Relaxed structures from a DFT study of Al(hfac)I adsorbed on Al-terminated θ-CuAl2(001)

They can include metastable forms and reference structures, such as a clean host or a free molecule. Learned potentials proposed many of the starting structures, and made any amorphous part.

A slab (Al81C5Cu30F6HIO2), relaxed in rev-vdW-DF2 with the first 60 atoms held:
126
Lattice="13.5152 0 0 0 13.5152 0 0 0 25" pbc="T T F"
Al 2.275 0.068 6
Al 5.474 0.428 6
Al 13.447 2.275 6
Al 3.131 2.635 6
Al 7.681 2.771 6
Al 10.88 3.131 6
Al 5.338 4.978 6
Al 8.537 5.338 6
Al 13.087 5.474 6
Al 2.771 5.834 6
Al 10.744 7.681 6
Al 0.428 8.041 6
Al 4.978 8.177 6
Al 8.177 8.537 6
Al 2.635 10.384 6
Al 5.834 10.744 6
Al 10.384 10.88 6
Al 0.068 11.24 6
Al 8.041 13.087 6
Al 11.24 13.447 6
Cu 0 0 7.218
Cu 9.461 1.352 7.218
Cu 5.406 2.703 7.218
Cu 1.352 4.055 7.218
Cu 10.812 5.406 7.218
Cu 6.758 6.758 7.218
Cu 2.703 8.109 7.218
Cu 12.164 9.461 7.218
Cu 8.109 10.812 7.218
Cu 4.055 12.164 7.218
Al 3.987 0.924 8.435
Al 7.186 1.284 8.435
Al 11.736 1.419 8.435
Al 1.419 1.779 8.435
Al 9.393 3.627 8.435
Al 12.591 3.987 8.435
Al 3.627 4.122 8.435
Al 6.826 4.482 8.435
Al 1.284 6.33 8.435
Al 4.482 6.69 8.435
Al 9.033 6.826 8.435
Al 12.232 7.186 8.435
Al 6.69 9.033 8.435
Al 9.889 9.393 8.435
Al 0.924 9.529 8.435
Al 4.122 9.889 8.435
Al 12.096 11.736 8.435
Al 1.779 12.096 8.435
Al 6.33 12.232 8.435
Al 9.529 12.591 8.435
Cu 0 0 9.653
Cu 9.461 1.352 9.653
Cu 5.406 2.703 9.653
Cu 1.352 4.055 9.653
Cu 10.812 5.406 9.653
Cu 6.758 6.758 9.653
Cu 2.703 8.109 9.653
Cu 12.164 9.461 9.653
Cu 8.109 10.812 9.653
Cu 4.055 12.164 9.653
Al 2.305 0.056 10.826
Al 5.45 0.405 10.825
Al 13.437 2.284 10.82
Al 3.139 2.592 10.753
Al 10.891 3.119 10.805
Al 5.315 4.967 10.816
Al 8.521 5.287 10.798
Al 13.102 5.519 10.799
Al 2.791 5.844 10.818
Al 10.733 7.697 10.809
Al 4.98 8.225 10.764
Al 8.193 8.535 10.8
Al 2.638 10.402 10.825
Al 10.392 10.902 10.815
Al 0.105 11.248 10.783
Al 7.991 13.084 10.78
Al 11.234 13.433 10.817
Al 7.659 2.734 10.866
Al 0.439 8.075 10.864
Al 5.818 10.761 10.862
Cu 0.033 0.031 12.138
Cu 9.427 1.328 12.145
Cu 1.361 4.064 12.121
Cu 10.81 5.41 12.114
Cu 6.755 6.724 12.111
Cu 12.186 9.488 12.143
Cu 8.067 10.826 12.149
Cu 4.043 12.136 12.073
Cu 5.382 2.627 12.174
Cu 2.693 8.16 12.159
Al 1.692 1.762 12.926
Al 7.108 0.965 13.036
Al 6.56 9.013 12.96
Al 11.729 1.466 13.083
Al 9.347 3.64 13.079
Al 12.577 3.949 13.066
Al 3.654 4.17 13.072
Al 6.848 4.443 13.09
Al 1.249 6.345 13.094
Al 4.471 6.695 13.085
Al 9.047 6.88 13.055
Al 12.277 7.178 13.079
Al 9.88 9.369 13.08
Al 0.99 9.829 13.054
Al 12.098 11.777 13.099
Al 9.57 12.555 13.087
Al 4.054 9.915 13.272
Al 4.231 0.722 13.406
Al 6.166 11.97 13.441
Al 1.874 12.351 13.352
O 4.215 10.411 15.069
O 2.463 12.713 15.095
C 3.747 0.004 15.33
C 5.338 11.427 15.302
F 6.826 9.568 15.713
F 2.323 1.89 15.823
C 4.63 12.529 16.095
C 6.323 10.733 16.23
Al 3.043 11.321 16.172
C 3.349 1.118 16.289
F 4.407 1.944 16.501
F 7.384 11.546 16.475
H 5.248 12.991 16.87
I 1.277 9.931 17.251
F 5.796 10.388 17.438
F 2.937 0.674 17.511

A slab (Al81C5Cu30F6HIO2), relaxed in rev-vdW-DF2 with the first 60 atoms held:
126
Lattice="13.5152 0 0 0 13.5152 0 0 0 25" pbc="T T F"
Al 2.275 0.068 6
Al 5.474 0.428 6
Al 13.447 2.275 6
Al 3.131 2.635 6
Al 7.681 2.771 6
Al 10.88 3.131 6
Al 5.338 4.978 6
Al 8.537 5.338 6
Al 13.087 5.474 6
Al 2.771 5.834 6
Al 10.744 7.681 6
Al 0.428 8.041 6
Al 4.978 8.177 6
Al 8.177 8.537 6
Al 2.635 10.384 6
Al 5.834 10.744 6
Al 10.384 10.88 6
Al 0.068 11.24 6
Al 8.041 13.087 6
Al 11.24 13.447 6
Cu 0 0 7.218
Cu 9.461 1.352 7.218
Cu 5.406 2.703 7.218
Cu 1.352 4.055 7.218
Cu 10.812 5.406 7.218
Cu 6.758 6.758 7.218
Cu 2.703 8.109 7.218
Cu 12.164 9.461 7.218
Cu 8.109 10.812 7.218
Cu 4.055 12.164 7.218
Al 3.987 0.924 8.435
Al 7.186 1.284 8.435
Al 11.736 1.419 8.435
Al 1.419 1.779 8.435
Al 9.393 3.627 8.435
Al 12.591 3.987 8.435
Al 3.627 4.122 8.435
Al 6.826 4.482 8.435
Al 1.284 6.33 8.435
Al 4.482 6.69 8.435
Al 9.033 6.826 8.435
Al 12.232 7.186 8.435
Al 6.69 9.033 8.435
Al 9.889 9.393 8.435
Al 0.924 9.529 8.435
Al 4.122 9.889 8.435
Al 12.096 11.736 8.435
Al 1.779 12.096 8.435
Al 6.33 12.232 8.435
Al 9.529 12.591 8.435
Cu 0 0 9.653
Cu 9.461 1.352 9.653
Cu 5.406 2.703 9.653
Cu 1.352 4.055 9.653
Cu 10.812 5.406 9.653
Cu 6.758 6.758 9.653
Cu 2.703 8.109 9.653
Cu 12.164 9.461 9.653
Cu 8.109 10.812 9.653
Cu 4.055 12.164 9.653
Al 2.29 0.109 10.75
Al 5.499 0.4 10.764
Al 13.414 2.297 10.804
Al 3.139 2.635 10.804
Al 10.878 3.126 10.809
Al 5.322 4.979 10.812
Al 8.533 5.301 10.801
Al 13.101 5.514 10.807
Al 2.793 5.84 10.816
Al 10.732 7.702 10.812
Al 0.433 8.057 10.841
Al 4.995 8.233 10.762
Al 8.196 8.541 10.798
Al 2.62 10.394 10.846
Al 10.387 10.901 10.816
Al 0.094 11.247 10.824
Al 8.019 13.081 10.784
Al 11.222 13.44 10.82
Al 7.675 2.749 10.867
Al 5.822 10.777 10.871
Cu 13.497 0.038 12.129
Cu 9.4 1.337 12.149
Cu 5.431 2.68 12.139
Cu 1.362 4.079 12.13
Cu 10.821 5.422 12.119
Cu 6.771 6.733 12.106
Cu 2.707 8.128 12.12
Cu 12.174 9.494 12.139
Cu 4.011 12.15 12.084
Cu 8.059 10.844 12.163
Al 7.053 0.909 13.036
Al 1.524 1.807 13.013
Al 6.635 9.006 13.004
Al 0.963 9.711 13.048
Al 4.012 0.909 13.055
Al 11.693 1.481 13.09
Al 9.372 3.648 13.097
Al 12.577 3.948 13.076
Al 3.672 4.193 13.087
Al 6.881 4.462 13.091
Al 1.245 6.365 13.094
Al 4.492 6.702 13.083
Al 9.056 6.885 13.069
Al 12.278 7.199 13.091
Al 9.868 9.378 13.089
Al 4.153 9.836 13.141
Al 12.03 11.783 13.088
Al 9.536 12.58 13.11
Al 1.857 12.5 13.262
Al 6.069 11.946 13.508
O 3.935 10.338 14.963
O 2.113 12.334 15.179
Al 2.113 10.467 15.284
C 4.965 11.315 15.335
C 3.14 13.001 15.84
F 6.405 9.473 15.905
C 4.407 12.543 15.923
F 1.667 1.352 16.051
C 5.885 10.65 16.354
H 5.105 13.145 16.51
F 6.933 11.47 16.64
C 2.655 0.649 16.671
F 3.657 1.512 16.958
I 1.387 9.593 17.505
F 5.27 10.362 17.529
F 2.131 0.223 17.848

A slab (Al81C5Cu30F6HIO2), relaxed in rev-vdW-DF2 with the first 60 atoms held:
126
Lattice="13.5152 0 0 0 13.5152 0 0 0 25" pbc="T T F"
Al 2.275 0.068 6
Al 5.474 0.428 6
Al 13.447 2.275 6
Al 3.131 2.635 6
Al 7.681 2.771 6
Al 10.88 3.131 6
Al 5.338 4.978 6
Al 8.537 5.338 6
Al 13.087 5.474 6
Al 2.771 5.834 6
Al 10.744 7.681 6
Al 0.428 8.041 6
Al 4.978 8.177 6
Al 8.177 8.537 6
Al 2.635 10.384 6
Al 5.834 10.744 6
Al 10.384 10.88 6
Al 0.068 11.24 6
Al 8.041 13.087 6
Al 11.24 13.447 6
Cu 0 0 7.218
Cu 9.461 1.352 7.218
Cu 5.406 2.703 7.218
Cu 1.352 4.055 7.218
Cu 10.812 5.406 7.218
Cu 6.758 6.758 7.218
Cu 2.703 8.109 7.218
Cu 12.164 9.461 7.218
Cu 8.109 10.812 7.218
Cu 4.055 12.164 7.218
Al 3.987 0.924 8.435
Al 7.186 1.284 8.435
Al 11.736 1.419 8.435
Al 1.419 1.779 8.435
Al 9.393 3.627 8.435
Al 12.591 3.987 8.435
Al 3.627 4.122 8.435
Al 6.826 4.482 8.435
Al 1.284 6.33 8.435
Al 4.482 6.69 8.435
Al 9.033 6.826 8.435
Al 12.232 7.186 8.435
Al 6.69 9.033 8.435
Al 9.889 9.393 8.435
Al 0.924 9.529 8.435
Al 4.122 9.889 8.435
Al 12.096 11.736 8.435
Al 1.779 12.096 8.435
Al 6.33 12.232 8.435
Al 9.529 12.591 8.435
Cu 0 0 9.653
Cu 9.461 1.352 9.653
Cu 5.406 2.703 9.653
Cu 1.352 4.055 9.653
Cu 10.812 5.406 9.653
Cu 6.758 6.758 9.653
Cu 2.703 8.109 9.653
Cu 12.164 9.461 9.653
Cu 8.109 10.812 9.653
Cu 4.055 12.164 9.653
Al 2.285 0.082 10.808
Al 5.505 0.42 10.782
Al 13.42 2.275 10.806
Al 3.118 2.605 10.767
Al 7.7 2.797 10.79
Al 10.894 3.135 10.809
Al 5.309 4.977 10.82
Al 13.085 5.494 10.803
Al 2.778 5.806 10.773
Al 10.756 7.694 10.815
Al 0.428 8.016 10.809
Al 8.232 8.524 10.769
Al 2.637 10.378 10.788
Al 5.793 10.717 10.786
Al 10.408 10.918 10.791
Al 0.104 11.232 10.818
Al 8.038 13.116 10.786
Al 11.245 13.442 10.817
Al 8.523 5.345 10.851
Al 4.957 8.171 10.93
Cu 9.486 1.373 12.11
Cu 5.418 2.668 12.083
Cu 1.315 4.03 12.089
Cu 10.806 5.422 12.134
Cu 12.179 9.47 12.125
Cu 8.14 10.878 12.085
Cu 4.076 12.159 12.123
Cu 0.009 13.508 12.136
Cu 6.72 6.768 12.238
Cu 2.715 8.09 12.152
Al 6.636 9.23 12.889
Al 6.378 12.362 13.003
Al 3.971 0.926 13.075
Al 7.221 1.303 13.104
Al 11.763 1.48 13.086
Al 1.478 1.759 13.071
Al 9.361 3.644 13.086
Al 3.559 3.928 13.102
Al 12.577 3.971 13.097
Al 6.862 4.38 13.085
Al 1.235 6.299 13.068
Al 4.263 6.419 13.102
Al 9.125 6.959 13.091
Al 12.292 7.179 13.099
Al 9.89 9.443 13.087
Al 0.929 9.553 13.081
Al 12.028 11.756 13.082
Al 1.778 12.07 13.078
Al 9.56 12.628 13.1
Al 3.761 10.027 13.315
Al 6.541 7.118 14.657
O 6.117 8.955 14.678
O 4.779 6.642 14.977
C 4.857 9.58 15.123
F 6.149 11.605 15.372
C 3.999 7.353 15.871
C 4.011 8.691 15.942
F 2.307 5.69 16.012
C 5.245 10.766 15.992
F 4.161 11.515 16.303
I 8.024 6.434 16.578
H 3.342 9.174 16.656
C 3.157 6.474 16.75
F 5.841 10.409 17.153
F 3.919 5.622 17.476
F 2.397 7.191 17.604

A slab (Al81C5Cu30F6HIO2), relaxed in rev-vdW-DF2 with the first 60 atoms held:
126
Lattice="13.5152 0 0 0 13.5152 0 0 0 25" pbc="T T F"
Al 2.275 0.068 6
Al 5.474 0.428 6
Al 13.447 2.275 6
Al 3.131 2.635 6
Al 7.681 2.771 6
Al 10.88 3.131 6
Al 5.338 4.978 6
Al 8.537 5.338 6
Al 13.087 5.474 6
Al 2.771 5.834 6
Al 10.744 7.681 6
Al 0.428 8.041 6
Al 4.978 8.177 6
Al 8.177 8.537 6
Al 2.635 10.384 6
Al 5.834 10.744 6
Al 10.384 10.88 6
Al 0.068 11.24 6
Al 8.041 13.087 6
Al 11.24 13.447 6
Cu 0 0 7.218
Cu 9.461 1.352 7.218
Cu 5.406 2.703 7.218
Cu 1.352 4.055 7.218
Cu 10.812 5.406 7.218
Cu 6.758 6.758 7.218
Cu 2.703 8.109 7.218
Cu 12.164 9.461 7.218
Cu 8.109 10.812 7.218
Cu 4.055 12.164 7.218
Al 3.987 0.924 8.435
Al 7.186 1.284 8.435
Al 11.736 1.419 8.435
Al 1.419 1.779 8.435
Al 9.393 3.627 8.435
Al 12.591 3.987 8.435
Al 3.627 4.122 8.435
Al 6.826 4.482 8.435
Al 1.284 6.33 8.435
Al 4.482 6.69 8.435
Al 9.033 6.826 8.435
Al 12.232 7.186 8.435
Al 6.69 9.033 8.435
Al 9.889 9.393 8.435
Al 0.924 9.529 8.435
Al 4.122 9.889 8.435
Al 12.096 11.736 8.435
Al 1.779 12.096 8.435
Al 6.33 12.232 8.435
Al 9.529 12.591 8.435
Cu 0 0 9.653
Cu 9.461 1.352 9.653
Cu 5.406 2.703 9.653
Cu 1.352 4.055 9.653
Cu 10.812 5.406 9.653
Cu 6.758 6.758 9.653
Cu 2.703 8.109 9.653
Cu 12.164 9.461 9.653
Cu 8.109 10.812 9.653
Cu 4.055 12.164 9.653
Al 2.609 10.399 10.743
Al 2.291 0.118 10.78
Al 5.485 0.404 10.804
Al 13.431 2.292 10.817
Al 3.139 2.654 10.846
Al 7.67 2.744 10.844
Al 10.878 3.123 10.821
Al 5.31 4.995 10.796
Al 8.523 5.286 10.786
Al 13.104 5.486 10.816
Al 2.799 5.849 10.808
Al 10.745 7.676 10.82
Al 0.438 8.011 10.813
Al 8.21 8.52 10.754
Al 10.371 10.89 10.824
Al 0.065 11.245 10.803
Al 8 13.067 10.8
Al 11.209 13.424 10.816
Al 4.992 8.2 10.927
Al 5.815 10.727 10.917
Cu 13.471 0.027 12.116
Cu 9.417 1.333 12.133
Cu 5.403 2.686 12.132
Cu 1.377 4.058 12.132
Cu 10.821 5.396 12.128
Cu 6.757 6.738 12.085
Cu 12.143 9.454 12.14
Cu 8.071 10.781 12.128
Cu 4.044 12.178 12.102
Cu 2.769 8.13 12.187
Al 7.09 1.03 13.045
Al 9.047 6.842 13.039
Al 0.887 9.609 13.028
Al 1.709 12.151 13.038
Al 3.973 0.922 13.113
Al 11.704 1.48 13.081
Al 1.486 1.755 13.074
Al 9.325 3.64 13.088
Al 12.6 3.943 13.085
Al 3.699 4.324 13.055
Al 6.847 4.46 13.068
Al 1.33 6.325 13.123
Al 12.341 7.141 13.076
Al 9.854 9.335 13.089
Al 11.987 11.77 13.08
Al 9.481 12.574 13.119
Al 6.861 8.916 13.181
Al 3.573 10.148 13.334
Al 4.615 6.781 13.406
Al 6.248 12.024 13.411
O 6.105 8.827 14.906
O 3.827 10.181 15.215
C 5.303 7.636 15.261
Al 5.678 10.584 15.469
F 7.398 6.486 15.578
C 4.077 7.945 16.021
C 3.394 9.098 15.98
F 1.038 9.487 15.975
C 6.179 6.738 16.129
F 5.571 5.535 16.329
H 3.691 7.146 16.656
C 2.153 9.366 16.78
F 6.429 7.263 17.355
F 2.241 10.522 17.468
F 1.891 8.367 17.647
I 6.141 10.974 17.903
